Relaxed structures from a DFT study of a single Cu adatom at a B step (with a triangular microfacet), with Sb in every second site of its edge, of Cu(111)

They can include metastable forms and reference structures, such as a clean host or a free molecule. Learned potentials proposed many of the starting structures, and made any amorphous part.

A clean slab (Cu94Sb2), relaxed in r2SCAN+rVV10 with the first 48 atoms held:
96
Lattice="10.0709 0 0 0 11.8092 0 0 0 24.2" pbc="T T F"
Cu 0 4.294 2
Cu 2.518 4.294 2
Cu 5.035 4.294 2
Cu 7.553 4.294 2
Cu 1.259 6.441 2.38
Cu 3.777 6.441 2.38
Cu 6.294 6.441 2.38
Cu 8.812 6.441 2.38
Cu 0 8.588 2.759
Cu 2.518 8.588 2.759
Cu 5.035 8.588 2.759
Cu 7.553 8.588 2.759
Cu 1.259 10.736 3.139
Cu 3.777 10.736 3.139
Cu 6.294 10.736 3.139
Cu 8.812 10.736 3.139
Cu 0 1.074 3.518
Cu 2.518 1.074 3.518
Cu 5.035 1.074 3.518
Cu 7.553 1.074 3.518
Cu 1.259 3.221 3.898
Cu 3.777 3.221 3.898
Cu 6.294 3.221 3.898
Cu 8.812 3.221 3.898
Cu 0 5.368 4.277
Cu 2.518 5.368 4.277
Cu 5.035 5.368 4.277
Cu 7.553 5.368 4.277
Cu 1.259 7.515 4.657
Cu 3.777 7.515 4.657
Cu 6.294 7.515 4.657
Cu 8.812 7.515 4.657
Cu 0 9.662 5.037
Cu 2.518 9.662 5.037
Cu 5.035 9.662 5.037
Cu 7.553 9.662 5.037
Cu 1.259 0 5.416
Cu 3.777 0 5.416
Cu 6.294 0 5.416
Cu 8.812 0 5.416
Cu 0 2.147 5.796
Cu 2.518 2.147 5.796
Cu 5.035 2.147 5.796
Cu 7.553 2.147 5.796
Cu 1.259 4.294 6.175
Cu 3.777 4.294 6.175
Cu 6.294 4.294 6.175
Cu 8.812 4.294 6.175
Cu 0.001 6.447 6.543
Cu 2.517 6.447 6.543
Cu 5.036 6.447 6.543
Cu 7.552 6.447 6.543
Cu 1.259 8.571 6.941
Cu 3.777 8.578 6.925
Cu 6.294 8.571 6.941
Cu 8.812 8.578 6.925
Cu 2.52 10.719 7.296
Cu 5.034 10.719 7.296
Cu 7.555 10.719 7.296
Cu 10.069 10.719 7.296
Cu 1.259 1.054 7.667
Cu 3.777 1.061 7.671
Cu 6.294 1.054 7.667
Cu 8.812 1.061 7.671
Cu 0 3.213 8.056
Cu 2.517 3.213 8.056
Cu 5.036 3.213 8.056
Cu 7.553 3.213 8.056
Cu 1.259 5.374 8.408
Cu 3.777 5.385 8.427
Cu 6.294 5.374 8.408
Cu 8.812 5.385 8.427
Cu 2.522 7.561 8.858
Cu 5.031 7.561 8.858
Cu 7.558 7.561 8.858
Cu 10.066 7.561 8.858
Cu 1.259 9.686 9.194
Cu 3.777 9.694 9.194
Cu 6.294 9.686 9.194
Cu 8.812 9.694 9.194
Cu 0.003 -0.001 9.555
Cu 2.515 -0.001 9.555
Cu 5.038 -0.001 9.555
Cu 7.551 -0.001 9.555
Cu 1.259 2.127 9.921
Cu 3.777 2.115 9.922
Cu 6.294 2.127 9.921
Cu 8.812 2.115 9.922
Cu 0.003 4.233 10.304
Cu 2.514 4.233 10.304
Cu 5.039 4.233 10.304
Cu 7.55 4.233 10.304
Cu 1.259 6.381 10.649
Cu 6.294 6.381 10.649
Sb 3.777 6.486 11.032
Sb 8.812 6.486 11.032

A clean slab (Cu94Sb2), relaxed in PBEsol with the first 48 atoms held:
96
Lattice="10.08 0 0 0 11.8198 0 0 0 24.2218" pbc="T T F"
Cu 0 4.298 2.002
Cu 2.52 4.298 2.002
Cu 5.04 4.298 2.002
Cu 7.56 4.298 2.002
Cu 1.26 6.447 2.382
Cu 3.78 6.447 2.382
Cu 6.3 6.447 2.382
Cu 8.82 6.447 2.382
Cu 0 8.596 2.762
Cu 2.52 8.596 2.762
Cu 5.04 8.596 2.762
Cu 7.56 8.596 2.762
Cu 1.26 10.745 3.142
Cu 3.78 10.745 3.142
Cu 6.3 10.745 3.142
Cu 8.82 10.745 3.142
Cu 0 1.075 3.521
Cu 2.52 1.075 3.521
Cu 5.04 1.075 3.521
Cu 7.56 1.075 3.521
Cu 1.26 3.224 3.901
Cu 3.78 3.224 3.901
Cu 6.3 3.224 3.901
Cu 8.82 3.224 3.901
Cu 0 5.373 4.281
Cu 2.52 5.373 4.281
Cu 5.04 5.373 4.281
Cu 7.56 5.373 4.281
Cu 1.26 7.522 4.661
Cu 3.78 7.522 4.661
Cu 6.3 7.522 4.661
Cu 8.82 7.522 4.661
Cu 0 9.671 5.041
Cu 2.52 9.671 5.041
Cu 5.04 9.671 5.041
Cu 7.56 9.671 5.041
Cu 1.26 0 5.421
Cu 3.78 0 5.421
Cu 6.3 0 5.421
Cu 8.82 0 5.421
Cu 0 2.149 5.801
Cu 2.52 2.149 5.801
Cu 5.04 2.149 5.801
Cu 7.56 2.149 5.801
Cu 1.26 4.298 6.181
Cu 3.78 4.298 6.181
Cu 6.3 4.298 6.181
Cu 8.82 4.298 6.181
Cu 0.001 6.454 6.549
Cu 2.519 6.454 6.549
Cu 5.041 6.454 6.549
Cu 7.559 6.454 6.549
Cu 1.26 8.58 6.946
Cu 3.78 8.585 6.932
Cu 6.3 8.58 6.946
Cu 8.82 8.585 6.932
Cu 2.522 10.729 7.301
Cu 5.038 10.729 7.301
Cu 7.562 10.729 7.301
Cu 10.078 10.729 7.301
Cu 1.26 1.055 7.672
Cu 3.78 1.062 7.676
Cu 6.3 1.055 7.672
Cu 8.82 1.062 7.676
Cu 0 3.215 8.06
Cu 2.519 3.215 8.06
Cu 5.04 3.215 8.06
Cu 7.559 3.215 8.06
Cu 1.26 5.378 8.414
Cu 3.78 5.389 8.431
Cu 6.3 5.378 8.414
Cu 8.82 5.389 8.431
Cu 2.523 7.57 8.868
Cu 5.037 7.57 8.868
Cu 7.563 7.57 8.868
Cu 10.077 7.57 8.868
Cu 1.26 9.696 9.2
Cu 3.78 9.704 9.198
Cu 6.3 9.696 9.2
Cu 8.82 9.704 9.198
Cu 0.002 0 9.559
Cu 2.518 0 9.559
Cu 5.042 0 9.559
Cu 7.558 0 9.559
Cu 1.26 2.126 9.926
Cu 3.78 2.116 9.927
Cu 6.3 2.126 9.926
Cu 8.82 2.116 9.927
Cu 0.004 4.231 10.31
Cu 2.516 4.231 10.31
Cu 5.044 4.231 10.31
Cu 7.556 4.231 10.31
Cu 1.26 6.375 10.655
Cu 6.3 6.375 10.655
Sb 3.78 6.481 11.015
Sb 8.82 6.481 11.015

A clean slab (Cu94Sb2), relaxed in RPBE with the first 48 atoms held:
96
Lattice="10.3891 0 0 0 12.1823 0 0 0 24.9647" pbc="T T F"
Cu 0 4.43 2.063
Cu 2.597 4.43 2.063
Cu 5.194 4.43 2.063
Cu 7.792 4.43 2.063
Cu 1.299 6.645 2.455
Cu 3.896 6.645 2.455
Cu 6.493 6.645 2.455
Cu 9.091 6.645 2.455
Cu 0 8.86 2.846
Cu 2.597 8.86 2.846
Cu 5.194 8.86 2.846
Cu 7.792 8.86 2.846
Cu 1.299 11.075 3.238
Cu 3.896 11.075 3.238
Cu 6.493 11.075 3.238
Cu 9.091 11.075 3.238
Cu 0 1.107 3.629
Cu 2.597 1.107 3.629
Cu 5.194 1.107 3.629
Cu 7.792 1.107 3.629
Cu 1.299 3.322 4.021
Cu 3.896 3.322 4.021
Cu 6.493 3.322 4.021
Cu 9.091 3.322 4.021
Cu 0 5.537 4.413
Cu 2.597 5.537 4.413
Cu 5.194 5.537 4.413
Cu 7.792 5.537 4.413
Cu 1.299 7.752 4.804
Cu 3.896 7.752 4.804
Cu 6.493 7.752 4.804
Cu 9.091 7.752 4.804
Cu 0 9.967 5.196
Cu 2.597 9.967 5.196
Cu 5.194 9.967 5.196
Cu 7.792 9.967 5.196
Cu 1.299 0 5.587
Cu 3.896 0 5.587
Cu 6.493 0 5.587
Cu 9.091 0 5.587
Cu 0 2.215 5.979
Cu 2.597 2.215 5.979
Cu 5.194 2.215 5.979
Cu 7.792 2.215 5.979
Cu 1.299 4.43 6.37
Cu 3.896 4.43 6.37
Cu 6.493 4.43 6.37
Cu 9.091 4.43 6.37
Cu 0.001 6.651 6.746
Cu 2.596 6.651 6.746
Cu 5.195 6.651 6.746
Cu 7.791 6.651 6.746
Cu 3.896 8.846 7.142
Cu 9.091 8.846 7.142
Cu 1.299 8.839 7.16
Cu 6.493 8.839 7.16
Cu 2.599 11.061 7.517
Cu 5.193 11.061 7.517
Cu 7.794 11.061 7.517
Cu 10.387 11.061 7.517
Cu 1.299 1.089 7.902
Cu 3.896 1.098 7.907
Cu 6.493 1.089 7.902
Cu 9.091 1.098 7.907
Cu 0.001 3.315 8.305
Cu 2.597 3.315 8.305
Cu 5.195 3.315 8.305
Cu 7.791 3.315 8.305
Cu 1.299 5.546 8.669
Cu 6.493 5.546 8.669
Cu 3.896 5.557 8.684
Cu 9.091 5.557 8.684
Cu 2.602 7.802 9.144
Cu 5.189 7.802 9.144
Cu 7.797 7.802 9.144
Cu 10.384 7.802 9.144
Cu 1.299 9.998 9.469
Cu 3.896 10.009 9.466
Cu 6.493 9.998 9.469
Cu 9.091 10.009 9.466
Cu 0.003 0.003 9.847
Cu 2.594 0.003 9.847
Cu 5.198 0.003 9.847
Cu 7.788 0.003 9.847
Cu 1.299 2.197 10.227
Cu 3.896 2.181 10.229
Cu 6.493 2.197 10.227
Cu 9.091 2.181 10.229
Cu 0.003 4.361 10.626
Cu 2.594 4.361 10.626
Cu 5.198 4.361 10.626
Cu 7.789 4.361 10.626
Cu 1.299 6.568 10.984
Cu 6.493 6.568 10.984
Sb 3.896 6.658 11.342
Sb 9.091 6.658 11.342
